Relaxed crystal structures

Pb6O(BO3)3Br (Pbcm), relaxed in r2SCAN+rVV10:
{"group": "Pbcm", "cell": {"a": 7.097, "b": 17.279, "c": 10.886}, "sites": [["Pb", "4d", 0.0775, 0.0269, 0.25], ["Pb", "4d", 0.4126, 0.4352, 0.25], ["Pb", "8e", 0.0279, 0.1591, 0.5767], ["Pb", "8e", 0.4747, 0.6557, 0.0605], ["B", "4d", 0.3048, 0.2301, 0.25], ["B", "8e", 0.2815, 0.0016, 0.5011], ["O", "4d", 0.0875, 0.41, 0.25], ["O", "4d", 0.3868, 0.1551, 0.25], ["O", "8e", 0.232, 0.5409, 0.5997], ["O", "8e", 0.2692, 0.0819, 0.5001], ["O", "8e", 0.2779, 0.2366, 0.6377], ["O", "8e", 0.3449, 0.5333, 0.1075], ["Br", "4d", 0.1752, 0.723, 0.25]]}
